Relaxed surfaces of GeV2O6 (P-1)

Miller indices refer to the conventional cell with roughly a = 2.9 Å, b = 4.7 Å, c = 7.2 Å, alpha = 87.5°, beta = 80.3°, gamma = 88.9°. A slab's termination, or an adsorbate's site, needn't be the most stable one. Unless it was free, the lattice is the bulk crystal's, which may come from another functional.

A (01-1) slab with H added as an adsorbate (4 Ge, 1 H, 24 O and 8 V atoms, net moment 9 μB), relaxed in r2SCAN+U with the first 12 atoms held:
37
Lattice="5.7446 0 0 -1.2836 8.574 0 0 0 22.1119" pbc="T T F"
O 0.112 2.845 6.016
O 2.984 2.846 6.019
V 1.694 3.046 7.071
V 4.568 3.047 7.07
O 1.611 5.027 7.187
O 4.483 5.025 7.187
O 1.532 1.085 7.635
O 4.405 1.086 7.636
O 0.205 7.309 8.005
O 3.078 7.31 8.004
Ge -1.212 8.52 8.149
Ge 1.66 8.521 8.149
V 0.171 5.199 8.428
V 3.043 5.2 8.429
O 0.17 3.43 8.503
O 3.038 3.432 8.508
O 1.611 5.621 9.697
O 4.485 5.622 9.693
O 0.064 0.234 9.917
O 2.968 0.247 9.917
V 1.511 0.683 11.141
O 1.494 2.402 11.12
O 4.427 2.418 11.173
V 4.394 0.521 11.295
Ge 1.6 5.893 11.468
Ge 4.499 5.893 11.463
O 0.194 7.109 11.615
O 3.07 7.094 11.641
O 0.153 4.752 11.999
O 3.024 4.759 11.959
O 2.96 0.803 12.436
V 2.984 2.819 12.409
O 0.047 0.809 12.464
V -0.072 2.797 12.597
O 1.528 2.981 13.742
O 4.461 3.001 13.726
H 1.591 2.413 14.516

A (01-1) slab with H added as an adsorbate (4 Ge, 1 H, 24 O and 8 V atoms, net moment 9 μB), relaxed in r2SCAN+U with the first 12 atoms held:
37
Lattice="5.7446 0 0 -1.2836 8.574 0 0 0 22.1119" pbc="T T F"
O 0.112 2.845 6.016
O 2.984 2.846 6.019
V 1.694 3.046 7.071
V 4.568 3.047 7.07
O 1.611 5.027 7.187
O 4.483 5.025 7.187
O 1.532 1.085 7.635
O 4.405 1.086 7.636
O 0.205 7.309 8.005
O 3.078 7.31 8.004
Ge -1.212 8.52 8.149
Ge 1.66 8.521 8.149
V 0.171 5.214 8.425
V 3.044 5.216 8.426
O 0.166 3.444 8.503
O 3.036 3.45 8.509
O 1.599 5.621 9.738
O 4.5 5.625 9.73
O 0.104 0.259 9.898
O 2.927 0.255 9.891
V 1.524 0.904 11.043
O 1.54 2.598 11.073
V 4.396 0.481 11.256
O 4.39 2.451 11.287
Ge 1.655 5.773 11.504
Ge 4.438 5.765 11.497
O 3.075 7.022 11.689
O 0.213 7.129 11.729
O 3.042 4.686 12.044
O 0.154 4.781 12.061
O 0.184 0.828 12.421
O 2.869 0.762 12.423
V 2.936 2.69 12.612
V -0.028 2.751 12.646
H 0.225 7.571 12.603
O 1.599 2.967 13.628
O 4.463 2.925 13.756

A (01-1) slab with H added as an adsorbate (4 Ge, 1 H, 24 O and 8 V atoms, net moment 9 μB), relaxed in r2SCAN+U with the first 12 atoms held:
37
Lattice="5.7446 0 0 -1.2836 8.574 0 0 0 22.1119" pbc="T T F"
O 0.112 2.845 6.016
O 2.984 2.846 6.019
V 1.694 3.046 7.071
V 4.568 3.047 7.07
O 1.611 5.027 7.187
O 4.483 5.025 7.187
O 1.532 1.085 7.635
O 4.405 1.086 7.636
O 0.205 7.309 8.005
O 3.078 7.31 8.004
Ge -1.212 8.52 8.149
Ge 1.66 8.521 8.149
V 0.174 5.204 8.424
V 3.046 5.223 8.42
O 0.169 3.439 8.507
O 3.038 3.455 8.509
O 1.602 5.641 9.728
O 4.513 5.632 9.733
O 0.022 0.223 9.909
O 2.98 0.235 9.893
V 1.551 0.738 11.071
O 4.468 2.448 11.232
O 1.581 2.555 11.214
V 4.427 0.592 11.295
Ge 1.69 5.79 11.484
Ge 4.459 5.78 11.492
O 3.091 7.025 11.698
O 0.23 7.19 11.745
O 3.071 4.683 12.016
O 0.199 4.838 12.076
O 0.157 0.801 12.472
O 3.051 0.774 12.46
V 2.957 2.75 12.62
V 0.08 2.751 12.622
H 0.223 7.495 12.672
O 1.678 2.952 13.704
O 4.547 3.007 13.698

A (01-1) slab with H added as an adsorbate (4 Ge, 1 H, 24 O and 8 V atoms, net moment 9 μB), relaxed in r2SCAN+U with the first 12 atoms held:
37
Lattice="5.7446 0 0 -1.2836 8.574 0 0 0 22.1119" pbc="T T F"
O 0.112 2.845 6.016
O 2.984 2.846 6.019
V 1.694 3.046 7.071
V 4.568 3.047 7.07
O 1.611 5.027 7.187
O 4.483 5.025 7.187
O 1.532 1.085 7.635
O 4.405 1.086 7.636
O 0.205 7.309 8.005
O 3.078 7.31 8.004
Ge -1.212 8.52 8.149
Ge 1.66 8.521 8.149
V 0.176 5.239 8.386
V 3.048 5.212 8.424
O 3.038 3.445 8.51
O 0.17 3.45 8.508
O 1.617 5.632 9.691
O 4.495 5.62 9.694
O 0.056 0.196 9.912
O 2.962 0.199 9.918
H 0.229 3.983 10.966
V 4.389 0.68 11.176
O 4.443 2.416 11.187
V 1.53 0.469 11.264
O 1.488 2.399 11.31
Ge 1.693 5.914 11.444
Ge 4.454 5.896 11.451
O 3.08 7.114 11.6
O 0.181 4.573 11.753
O 0.21 6.961 11.777
O 3.047 4.761 12.012
O 0.052 0.66 12.523
O 3.015 0.804 12.485
V 2.879 2.729 12.63
V 0.078 2.514 12.751
O 4.495 2.964 13.687
O 1.624 2.915 13.765

A (01-1) slab with H added as an adsorbate (4 Ge, 1 H, 24 O and 8 V atoms, net moment 9 μB), relaxed in r2SCAN+U with the first 12 atoms held:
37
Lattice="5.7446 0 0 -1.2836 8.574 0 0 0 22.1119" pbc="T T F"
O 0.112 2.845 6.016
O 2.984 2.846 6.019
V 1.694 3.046 7.071
V 4.568 3.047 7.07
O 1.611 5.027 7.187
O 4.483 5.025 7.187
O 1.532 1.085 7.635
O 4.405 1.086 7.636
O 0.205 7.309 8.005
O 3.078 7.31 8.004
Ge -1.212 8.52 8.149
Ge 1.66 8.521 8.149
V 0.175 5.243 8.381
V 3.046 5.212 8.423
O 3.037 3.446 8.508
O 0.169 3.452 8.505
O 1.612 5.629 9.686
O 4.493 5.618 9.688
O 0.076 0.21 9.911
O 2.949 0.206 9.916
H 0.231 3.951 10.955
V 4.381 0.672 11.146
O 4.434 2.394 11.135
V 1.498 0.427 11.333
O 1.461 2.419 11.307
Ge 1.686 5.902 11.439
Ge 4.448 5.869 11.448
O 3.078 7.097 11.589
O 0.166 4.552 11.735
O 0.201 6.925 11.799
O 3.032 4.744 12.007
O 0.026 0.644 12.546
O 2.987 0.786 12.463
V 2.84 2.732 12.613
V 0.063 2.513 12.722
O 4.465 2.959 13.645
O 1.602 2.897 13.761

A (01-1) slab with H added as an adsorbate (4 Ge, 1 H, 24 O and 8 V atoms, net moment 9 μB), relaxed in r2SCAN+U with the first 12 atoms held:
37
Lattice="5.7446 0 0 -1.2836 8.574 0 0 0 22.1119" pbc="T T F"
O 0.112 2.845 6.016
O 2.984 2.846 6.019
V 1.694 3.046 7.071
V 4.568 3.047 7.07
O 1.611 5.027 7.187
O 4.483 5.025 7.187
O 1.532 1.085 7.635
O 4.405 1.086 7.636
O 0.205 7.309 8.005
O 3.078 7.31 8.004
Ge -1.212 8.52 8.149
Ge 1.66 8.521 8.149
V 0.173 5.199 8.431
V 3.043 5.204 8.43
O 0.17 3.432 8.505
O 3.039 3.435 8.508
O 1.612 5.629 9.702
O 4.492 5.623 9.702
O 0.033 0.23 9.922
O 2.971 0.255 9.904
V 4.326 0.714 11.128
O 4.423 2.432 11.132
V 1.496 0.489 11.225
O 1.441 2.438 11.287
Ge 1.638 5.898 11.474
Ge 4.48 5.89 11.471
O 0.21 7.104 11.641
O 3.083 7.115 11.662
O 3.032 4.748 11.969
O 0.163 4.804 12.027
O 2.966 0.836 12.464
O -0.001 0.797 12.595
V 2.834 2.783 12.586
V 0.059 2.904 12.595
H 5.552 0.291 13.39
O 4.448 3.024 13.606
O 1.602 3.064 13.711

A (01-1) slab (4 Ge, 24 O and 8 V atoms, net moment 8 μB), relaxed in r2SCAN+U with the first 12 atoms held:
36
Lattice="5.7446 0 0 -1.2836 8.574 0 0 0 22.1119" pbc="T T F"
O 0.112 2.845 6.016
O 2.984 2.846 6.019
V 1.694 3.046 7.071
V 4.568 3.047 7.07
O 1.611 5.027 7.187
O 4.483 5.025 7.187
O 1.532 1.085 7.635
O 4.405 1.086 7.636
O 0.205 7.309 8.005
O 3.078 7.31 8.004
Ge -1.212 8.52 8.149
Ge 1.66 8.521 8.149
V 0.171 5.2 8.432
V 3.043 5.198 8.433
O 0.168 3.429 8.505
O 3.04 3.429 8.507
O 1.614 5.631 9.692
O 4.487 5.632 9.691
O 0.079 0.243 9.92
O 2.951 0.242 9.92
O 1.527 2.443 11.105
O 4.397 2.443 11.105
V 1.522 0.674 11.179
V 4.394 0.673 11.182
Ge 1.622 5.928 11.463
Ge 4.494 5.927 11.463
O 0.205 7.138 11.612
O 3.077 7.138 11.611
O 0.16 4.787 11.972
O 3.033 4.789 11.974
O 0.082 0.847 12.426
O 2.954 0.849 12.426
V -0.005 2.826 12.54
V 2.868 2.827 12.54
O 1.58 3.029 13.593
O 4.454 3.03 13.594
